Relaxed structures: CsSnF2Br

Films of CsSnF2Br with (010) faces were cut to different thicknesses. Each has the bulk's composition, and bare surfaces. Indices refer to the conventional cell of the ordered crystal (Cm). The in-plane lattice was held at the bulk's, and all atoms relaxed.

The (010) surface of CsSnF2Br (Cm), 3.6 Å film, relaxed in PBEsol:
5
Lattice="6.019 0.0006 0 -1.197 6.9207 0 0 0 15.8924" pbc="T T F"
F 0.739 5.542 6.579
Br 4.902 0.048 7.946
Sn 2.103 0.086 7.946
Cs 5.064 3.679 7.946
F 0.739 5.542 9.314

The (010) surface of CsSnF2Br (Cm), 7.1 Å film, relaxed in PBEsol:
10
Lattice="6.019 0.0006 0 -1.197 6.9207 0 0 0 19.4585" pbc="T T F"
F 0.777 5.389 6.725
Sn 2.071 0.161 7.804
Br 3.666 6.82 7.939
Cs 5.213 3.494 8.057
F 0.623 5.953 9.487
F 1.221 2.493 9.972
Cs 5.812 0.034 11.401
Br 4.265 3.359 11.52
Sn 1.472 3.622 11.655
F 1.375 1.929 12.733

The (010) surface of CsSnF2Br (Cm), 10.7 Å film, relaxed in PBEsol:
15
Lattice="6.019 0.0006 0 -1.197 6.9207 0 0 0 23.0245" pbc="T T F"
F 0.78 5.281 6.656
Sn 2.077 0.056 7.726
Br 3.633 6.721 8.002
Cs 5.222 3.4 8.053
F 0.591 5.845 9.401
F 1.233 2.476 10.051
Cs 0.018 0.152 11.512
Br 4.28 3.447 11.512
Sn 1.455 3.913 11.512
F 1.233 2.476 12.973
F 0.591 5.845 13.623
Cs 5.222 3.4 14.972
Br 3.633 6.721 15.023
Sn 2.077 0.056 15.298
F 0.78 5.281 16.369
